Relaxed structures from a DFT study of these cases:
- H2O adsorbed on a full inhibitor layer of 1,2,4-triazole (bound by triazole + OH* → C2H2N3* + H2O; 3.4 per nm²) on amorphous SiO2 with 4.1 OH per nm²
- the reaction C2H2N3* + H2O → triazole + OH* at a full inhibitor layer of 1,2,4-triazole (bound by triazole + OH* → C2H2N3* + H2O; 3.4 per nm²) on amorphous SiO2 with 4.1 OH per nm²

They can include metastable forms and reference structures, such as a clean host or a free molecule. Learned potentials proposed many of the starting structures, and made any amorphous part.

A slab (C10H19N15O56Si29), relaxed in r2SCAN+rVV10 with the first 34 atoms held:
129
Lattice="12.0481 0 0 -0.1842 12.0409 0 0 0 30" pbc="T T F"
H 6.495 8.504 6
H 1.397 2.37 6.221
H 5.891 4.253 6.189
H 11.44 11.547 6.235
O 0.269 11.591 6.618
O 0.771 2.226 6.933
O 8.161 3.645 7.092
H 10.633 4.226 7.212
Si 6.606 3.958 7.436
Si 6.571 8.685 7.449
Si 0.771 0.764 7.654
O 7.192 10.182 7.744
H 2.94 4.14 7.884
Si 9.444 3.98 8.027
O 5.941 2.668 8.148
O 7.549 7.546 8.092
O 5.076 8.57 8.086
O 2.237 0.405 8.21
O 6.488 5.182 8.481
O 9.145 0.083 8.704
O 11.695 0.874 8.784
O 9.067 5.368 8.81
O 3.884 10.753 8.875
O 9.703 2.679 8.951
Si 7.654 6.183 8.968
Si 7.948 10.878 9.001
Si 3.326 0.06 9.346
Si 10.2 1.178 9.301
Si 4.285 9.267 9.312
O 8.806 9.659 9.647
O 2.968 8.441 9.835
O 6.863 11.426 10.101
O 5.329 9.28 10.562
O 2.308 11.819 10.685
Si 2.994 4.315 9.336
O 2.969 5.904 9.513
O 4.472 1.167 9.664
Si 5.35 2.527 9.659
O 4.37 3.758 9.981
O 1.79 3.6 10.153
O 7.261 6.488 10.491
Si 2.813 7.042 10.625
O 6.533 2.656 10.78
O 10.338 1.104 10.905
Si 9.238 9.457 11.196
O 1.389 6.811 11.375
O 10.739 9.95 11.431
O 11.736 3.3 11.573
O 4.122 7.058 11.609
Si 1.308 3.346 11.682
O 8.997 7.953 11.728
Si 7.146 11.474 11.711
O 9.053 3.172 11.778
Si 10.473 2.368 11.925
Si 7.653 7.068 11.927
Si 4.971 8.416 11.929
Si 7.602 2.47 11.977
Si 2.014 0.314 12.133
O 7.901 0.885 12.069
O 8.249 10.377 12.078
O 1.964 1.945 12.213
O 0.333 11.819 12.32
O 6.417 7.962 12.525
O 1.728 4.597 12.656
Si 11.469 10.571 12.74
O 5.987 11.198 12.821
O 7.935 5.835 12.919
Si 1.196 6.149 12.876
O 4.026 9.306 12.882
O 2.801 11.671 13.236
O 0.32 9.348 13.27
O 10.771 1.796 13.402
O 7.08 2.85 13.476
O 11.846 6.099 13.668
O 10.323 11.203 13.73
O 2.048 7.237 13.758
Si 3.376 10.334 13.958
H 5.462 5.918 14.241
H 8.105 8.937 14.226
Si 10.27 0.631 14.386
Si 8.587 5.696 14.392
Si 1.211 8.518 14.352
Si 5.929 11.373 14.443
O 9.697 6.835 14.598
O 9.198 4.233 14.658
O 6.165 0.878 14.848
O 8.757 1.054 14.784
Si 7.392 1.92 14.778
H 1.036 4.153 14.827
O 2.302 9.575 14.885
O 4.551 10.775 14.969
C 5.888 6.092 15.218
Si 11.227 6.663 15.204
C 8.021 9.472 15.155
N 7.219 10.544 15.319
O 0.166 7.953 15.424
N 7.224 6.039 15.457
H 9.215 3.93 15.608
N 0.371 0.002 15.8
C 0.509 4.186 15.765
N 11.161 0.554 15.871
N 11.682 5.168 16.089
N 7.293 2.746 16.319
N 5.219 6.369 16.316
N 8.683 9.213 16.266
N 7.362 11 16.615
N 0.625 3.294 16.726
H 9.722 7.899 16.705
N 7.429 6.291 16.79
N 8.434 3.206 16.932
O 10.468 7.246 16.874
H 5.281 2.484 17.004
C 8.244 10.173 17.125
C 0.531 11.949 17.067
C 10.846 0.73 17.176
C 6.286 2.811 17.227
C 6.206 6.481 17.245
N 11.192 4.875 17.342
H 10.186 6.488 17.419
H 1.489 11.55 17.362
H 9.902 1.152 17.486
C 11.814 3.76 17.665
N 11.826 0.337 17.956
C 8.022 3.529 18.141
H 8.592 10.262 18.142
H 6.015 6.7 18.284
N 6.708 3.299 18.372
H 11.645 3.263 18.608
H 8.697 3.955 18.867

A slab (C10H19N15O56Si29), relaxed in r2SCAN+rVV10 with the first 34 atoms held:
129
Lattice="12.0481 0 0 -0.1842 12.0409 0 0 0 30" pbc="T T F"
H 6.495 8.504 6
H 1.397 2.37 6.221
H 5.891 4.253 6.189
H 11.44 11.547 6.235
O 0.269 11.591 6.618
O 0.771 2.226 6.933
O 8.161 3.645 7.092
H 10.633 4.226 7.212
Si 6.606 3.958 7.436
Si 6.571 8.685 7.449
Si 0.771 0.764 7.654
O 7.192 10.182 7.744
H 2.94 4.14 7.884
Si 9.444 3.98 8.027
O 5.941 2.668 8.148
O 7.549 7.546 8.092
O 5.076 8.57 8.086
O 2.237 0.405 8.21
O 6.488 5.182 8.481
O 9.145 0.083 8.704
O 11.695 0.874 8.784
O 9.067 5.368 8.81
O 3.884 10.753 8.875
O 9.703 2.679 8.951
Si 7.654 6.183 8.968
Si 7.948 10.878 9.001
Si 3.326 0.06 9.346
Si 10.2 1.178 9.301
Si 4.285 9.267 9.312
O 8.806 9.659 9.647
O 2.968 8.441 9.835
O 6.863 11.426 10.101
O 5.329 9.28 10.562
O 2.308 11.819 10.685
Si 3.001 4.306 9.335
O 3.015 5.901 9.475
O 4.472 1.161 9.66
Si 5.352 2.519 9.657
O 4.366 3.742 9.985
O 1.786 3.633 10.174
O 7.311 6.471 10.511
Si 2.861 7.03 10.589
O 6.533 2.638 10.769
O 10.329 1.086 10.905
Si 9.235 9.478 11.195
O 1.418 6.818 11.303
O 10.729 9.999 11.422
O 11.721 3.267 11.568
O 4.144 7.041 11.593
Si 1.287 3.336 11.691
O 9.035 7.976 11.734
Si 7.124 11.474 11.715
O 9.036 3.16 11.754
Si 10.445 2.352 11.925
Si 7.709 7.062 11.948
Si 5 8.394 11.931
Si 7.585 2.464 11.981
Si 2.006 0.312 12.129
O 7.889 0.878 12.082
O 8.228 10.376 12.076
O 1.971 1.947 12.216
O 0.316 11.85 12.332
O 6.448 7.942 12.52
O 1.646 4.605 12.674
Si 11.427 10.62 12.744
Si 1.142 6.158 12.76
O 5.949 11.193 12.806
O 4.024 9.249 12.9
O 8.139 5.888 12.95
O 2.766 11.626 13.229
O 11.655 6.212 13.326
O 0.26 9.385 13.296
O 10.725 1.798 13.413
O 7.053 2.864 13.459
O 10.274 11.233 13.725
O 1.892 7.203 13.773
Si 3.361 10.298 13.948
H 8.146 9.04 14.172
Si 10.196 0.646 14.403
Si 1.119 8.532 14.367
Si 5.894 11.396 14.434
Si 8.574 5.553 14.466
O 9.157 4.066 14.586
O 6.119 0.907 14.806
O 8.704 1.088 14.819
Si 7.343 1.969 14.796
N 5.911 5.59 14.761
Si 11.293 6.57 14.894
O 2.269 9.536 14.88
H 10.042 3.919 15.027
O 9.696 6.594 15.033
O 4.515 10.774 14.961
C 8.057 9.56 15.11
H 3.967 6.123 15.336
N 7.183 10.578 15.294
N 7.108 5.901 15.371
O 0.004 7.916 15.385
C 5.027 6.174 15.536
N 11.69 3.998 15.603
N 11.085 0.541 15.893
N -0.026 5.307 15.867
N 0.059 11.916 15.877
H 0.747 2.252 15.998
C 0.681 3.325 16.063
N 8.759 9.334 16.199
N 7.162 2.823 16.302
H 5.044 3.136 16.487
C 1.199 5.316 16.463
C 6.844 6.655 16.467
N 1.66 4.091 16.601
N 5.549 6.849 16.598
N 7.318 11.029 16.591
H 1.696 6.23 16.769
C 6.026 3.237 16.926
H 2.986 8.764 16.906
N 8.226 3.081 17.133
H 7.62 7.048 17.105
C 8.267 10.255 17.071
C 10.798 0.881 17.176
O 2.956 7.865 17.245
C 0.4 11.915 17.152
H 3.894 7.61 17.317
H 9.903 1.431 17.435
H 1.32 11.462 17.49
N 11.748 0.477 17.99
N 6.295 3.758 18.1
H 8.621 10.359 18.085
C 7.647 3.633 18.179
H 8.221 3.95 19.037

A slab (C10H17N15O55Si29), relaxed in r2SCAN+rVV10 with the first 34 atoms held:
126
Lattice="12.0481 0 0 -0.1842 12.0409 0 0 0 30" pbc="T T F"
H 6.495 8.504 6
H 1.397 2.37 6.221
H 5.891 4.253 6.189
H 11.44 11.547 6.235
O 0.269 11.591 6.618
O 0.771 2.226 6.933
O 8.161 3.645 7.092
H 10.633 4.226 7.212
Si 6.606 3.958 7.436
Si 6.571 8.685 7.449
Si 0.771 0.764 7.654
O 7.192 10.182 7.744
H 2.94 4.14 7.884
Si 9.444 3.98 8.027
O 5.941 2.668 8.148
O 7.549 7.546 8.092
O 5.076 8.57 8.086
O 2.237 0.405 8.21
O 6.488 5.182 8.481
O 9.145 0.083 8.704
O 11.695 0.874 8.784
O 9.067 5.368 8.81
O 3.884 10.753 8.875
O 9.703 2.679 8.951
Si 7.654 6.183 8.968
Si 7.948 10.878 9.001
Si 3.326 0.06 9.346
Si 10.2 1.178 9.301
Si 4.285 9.267 9.312
O 8.806 9.659 9.647
O 2.968 8.441 9.835
O 6.863 11.426 10.101
O 5.329 9.28 10.562
O 2.308 11.819 10.685
Si 3.006 4.301 9.329
O 3.013 5.895 9.475
O 4.474 1.162 9.661
Si 5.355 2.519 9.658
O 4.372 3.745 9.988
O 1.792 3.597 10.14
O 7.299 6.468 10.509
Si 2.85 7.027 10.584
O 6.535 2.647 10.773
O 10.323 1.1 10.907
Si 9.228 9.47 11.2
O 1.403 6.799 11.285
O 10.719 9.981 11.448
O 11.729 3.28 11.55
O 4.134 7.04 11.592
Si 1.299 3.317 11.661
O 9.015 7.965 11.738
Si 7.119 11.471 11.717
O 9.035 3.172 11.778
Si 10.453 2.368 11.922
Si 7.678 7.07 11.946
Si 4.975 8.407 11.929
Si 7.585 2.466 11.988
Si 1.999 0.292 12.135
O 7.878 0.88 12.089
O 8.224 10.375 12.076
O 1.963 1.93 12.209
O 0.31 11.825 12.318
O 6.422 7.955 12.516
O 1.71 4.585 12.625
Si 1.171 6.13 12.752
Si 11.419 10.61 12.769
O 5.942 11.182 12.802
O 3.998 9.255 12.892
O 8.002 5.887 12.983
O 2.748 11.608 13.242
O 0.228 9.369 13.34
O 10.743 1.833 13.411
O 11.712 6.082 13.37
O 7.04 2.863 13.469
O 1.911 7.2 13.731
O 10.284 11.265 13.744
H 5.445 5.819 14.036
Si 3.334 10.277 13.969
H 8.211 9.072 14.168
Si 10.226 0.687 14.413
Si 1.115 8.489 14.376
Si 5.884 11.361 14.433
Si 8.496 5.709 14.517
O 9.081 4.231 14.746
O 6.102 0.881 14.8
O 8.715 1.109 14.805
Si 7.323 1.932 14.784
H 1.117 4.033 14.886
Si 11.246 6.517 14.89
O 9.662 6.782 14.869
O 2.257 9.498 14.894
C 5.749 6.06 15.043
O 4.505 10.753 14.963
C 8.104 9.591 15.104
N 7.183 10.571 15.29
N 7.054 6.077 15.437
O 0.034 7.821 15.384
H 9.093 3.937 15.705
N 0.348 0.114 15.825
C 0.535 4.179 15.783
N 11.127 0.646 15.891
N 11.672 5.176 15.925
N 4.95 6.359 16.039
N 8.828 9.406 16.182
N 7.16 2.746 16.324
N 7.313 11.035 16.586
N 7.093 6.397 16.771
H 5.122 2.458 16.914
N 0.6 3.441 16.866
N 8.255 3.258 16.98
C 0.696 0.05 17.094
C 5.822 6.556 17.07
C 8.302 10.304 17.056
C 10.814 0.842 17.196
C 6.104 2.821 17.175
N 11.117 5.078 17.176
H 1.478 11.717 17.395
H 9.864 1.253 17.503
C 11.735 4.03 17.684
N 11.803 0.479 17.977
H 5.505 6.817 18.068
H 8.661 10.422 18.067
C 7.771 3.62 18.15
N 6.452 3.365 18.32
H 11.523 3.67 18.679
H 8.393 4.099 18.891

A slab (C8H16N12O56Si29), relaxed in r2SCAN+rVV10 with the first 34 atoms held:
121
Lattice="12.0481 0 0 -0.1842 12.0409 0 0 0 30" pbc="T T F"
H 6.495 8.504 6
H 1.397 2.37 6.221
H 5.891 4.253 6.189
H 11.44 11.547 6.235
O 0.269 11.591 6.618
O 0.771 2.226 6.933
O 8.161 3.645 7.092
H 10.633 4.226 7.212
Si 6.606 3.958 7.436
Si 6.571 8.685 7.449
Si 0.771 0.764 7.654
O 7.192 10.182 7.744
H 2.94 4.14 7.884
Si 9.444 3.98 8.027
O 5.941 2.668 8.148
O 7.549 7.546 8.092
O 5.076 8.57 8.086
O 2.237 0.405 8.21
O 6.488 5.182 8.481
O 9.145 0.083 8.704
O 11.695 0.874 8.784
O 9.067 5.368 8.81
O 3.884 10.753 8.875
O 9.703 2.679 8.951
Si 7.654 6.183 8.968
Si 7.948 10.878 9.001
Si 3.326 0.06 9.346
Si 10.2 1.178 9.301
Si 4.285 9.267 9.312
O 8.806 9.659 9.647
O 2.968 8.441 9.835
O 6.863 11.426 10.101
O 5.329 9.28 10.562
O 2.308 11.819 10.685
Si 3.007 4.304 9.331
O 3.012 5.898 9.48
O 4.473 1.163 9.66
Si 5.353 2.52 9.658
O 4.376 3.75 9.986
O 1.8 3.599 10.149
O 7.292 6.468 10.508
Si 2.845 7.029 10.591
O 6.53 2.641 10.779
O 10.322 1.1 10.904
Si 9.226 9.467 11.202
O 1.405 6.798 11.3
O 11.727 3.29 11.529
O 10.717 9.973 11.458
O 4.133 7.045 11.597
Si 1.296 3.324 11.669
O 9.008 7.962 11.737
Si 7.124 11.476 11.716
O 9.033 3.181 11.758
Si 10.453 2.381 11.903
Si 7.67 7.071 11.944
Si 4.975 8.41 11.929
Si 7.591 2.468 11.984
Si 1.993 0.294 12.132
O 7.889 0.882 12.091
O 8.223 10.375 12.078
O 1.95 1.928 12.21
O 0.308 11.816 12.315
O 6.42 7.958 12.519
O 1.698 4.583 12.64
Si 1.163 6.127 12.769
Si 11.423 10.6 12.777
O 5.946 11.198 12.804
O 4.01 9.264 12.898
O 7.982 5.884 12.983
O 2.746 11.614 13.241
O 0.232 9.362 13.349
O 10.74 1.842 13.387
O 11.703 6.118 13.373
O 7.068 2.867 13.474
O 1.923 7.195 13.742
O 10.29 11.262 13.755
Si 3.339 10.287 13.969
H 5.425 5.881 14.128
H 8.215 9.073 14.19
Si 10.252 0.694 14.397
Si 1.125 8.486 14.382
Si 5.89 11.38 14.433
Si 8.513 5.723 14.503
O 9.097 4.237 14.723
O 6.135 0.897 14.809
O 8.754 1.119 14.831
Si 7.362 1.944 14.79
O 9.671 6.799 14.84
Si 11.26 6.509 14.92
O 2.269 9.5 14.895
O 4.505 10.783 14.962
C 5.774 6.079 15.13
C 8.105 9.601 15.121
N 7.184 10.582 15.296
O 0.062 7.819 15.409
N 7.093 6.076 15.467
N 0.416 0.058 15.714
H 9.209 3.972 15.667
N 11.251 0.7 15.821
O 11.56 5.283 15.936
N 5.021 6.342 16.174
N 8.827 9.426 16.202
N 7.205 2.766 16.33
H 0.226 5.403 16.566
N 7.312 11.058 16.588
N 7.194 6.342 16.809
C 0.962 0.278 16.893
H 5.149 2.514 16.862
N 8.301 3.222 17.026
C 11.169 1.257 17.053
C 8.3 10.333 17.066
H 1.753 11.929 17.143
C 6.134 2.839 17.16
C 5.938 6.494 17.171
H 10.305 1.822 17.371
N 0.206 1.01 17.755
H 8.656 10.463 18.077
C 7.798 3.547 18.2
H 5.667 6.717 18.191
N 6.469 3.328 18.332
H 8.415 3.966 18.979
